Relaxed structures: MoO2Cl2

Sheets with different numbers of (100) layers were taken from layered MoO2Cl2, stacked as in the bulk. Indices refer to the conventional cell of the ordered crystal (Cc). Each sheet stands free in vacuum, and its atoms and in-plane lattice relaxed.

A sheet of MoO2Cl2 (Cc), 1 layer, relaxed in r2SCAN+rVV10:
10
Lattice="7.7201 0 0 0 3.9275 0 0 0 17.5295" pbc="T T F"
Cl 4.224 0.109 6.529
Cl 0.364 3.818 6.529
O 6.02 0.041 8.765
Mo 0.014 0.255 8.765
O 0.182 1.963 8.765
O 4.042 1.965 8.765
Mo 3.875 3.672 8.765
O 2.16 3.887 8.765
Cl 4.224 0.109 11
Cl 0.364 3.818 11

A sheet of MoO2Cl2 (Cc), 1 layer, relaxed in rVV10:
10
Lattice="7.8028 0 0 0 3.9671 0 0 0 17.5295" pbc="T T F"
Cl 4.269 0.109 6.5
Cl 0.367 3.858 6.5
O 6.082 0.039 8.765
Mo 0.017 0.254 8.765
O 0.185 1.985 8.765
O 4.086 1.982 8.765
Mo 3.919 3.713 8.765
O 2.181 3.928 8.765
Cl 4.269 0.109 11.029
Cl 0.367 3.858 11.029

A sheet of MoO2Cl2 (Cc), 2 layers, relaxed in r2SCAN+rVV10:
20
Lattice="7.711 0 0 0 3.9275 0 0 0 24.3214" pbc="T T F"
Cl 4.219 0.102 6.474
Cl 0.364 3.826 6.474
O 6.011 0.042 8.712
Mo 0.015 0.262 8.71
O 0.179 1.969 8.712
O 4.035 1.958 8.712
Mo 3.87 3.666 8.71
O 2.156 3.885 8.712
Cl 4.222 0.097 10.947
Cl 0.366 3.831 10.947
Cl 2.272 1.866 13.374
Cl 6.128 2.062 13.374
O 2.086 0.005 15.61
Mo 5.777 1.702 15.611
O 4.062 1.922 15.609
O 0.207 2.006 15.609
Mo 1.921 2.225 15.611
O 5.941 3.922 15.61
Cl 2.27 1.862 17.847
Cl 6.126 2.066 17.847

A sheet of MoO2Cl2 (Cc), 2 layers, relaxed in rVV10:
20
Lattice="7.7952 0 0 0 3.9688 0 0 0 24.3214" pbc="T T F"
Cl 4.271 0.101 6.49
Cl 0.373 3.868 6.49
O 6.08 0.041 8.757
Mo 0.023 0.262 8.755
O 0.187 1.993 8.757
O 4.085 1.976 8.757
Mo 3.92 3.707 8.755
O 2.183 3.928 8.757
Cl 4.273 0.095 11.02
Cl 0.376 3.874 11.02
Cl 2.292 1.887 13.301
Cl 6.19 2.081 13.301
O 2.103 0.008 15.564
Mo 5.836 1.723 15.566
O 4.098 1.944 15.564
O 0.201 2.024 15.564
Mo 1.939 2.245 15.566
O 6.001 3.961 15.564
Cl 2.289 1.883 17.831
Cl 6.186 2.086 17.831
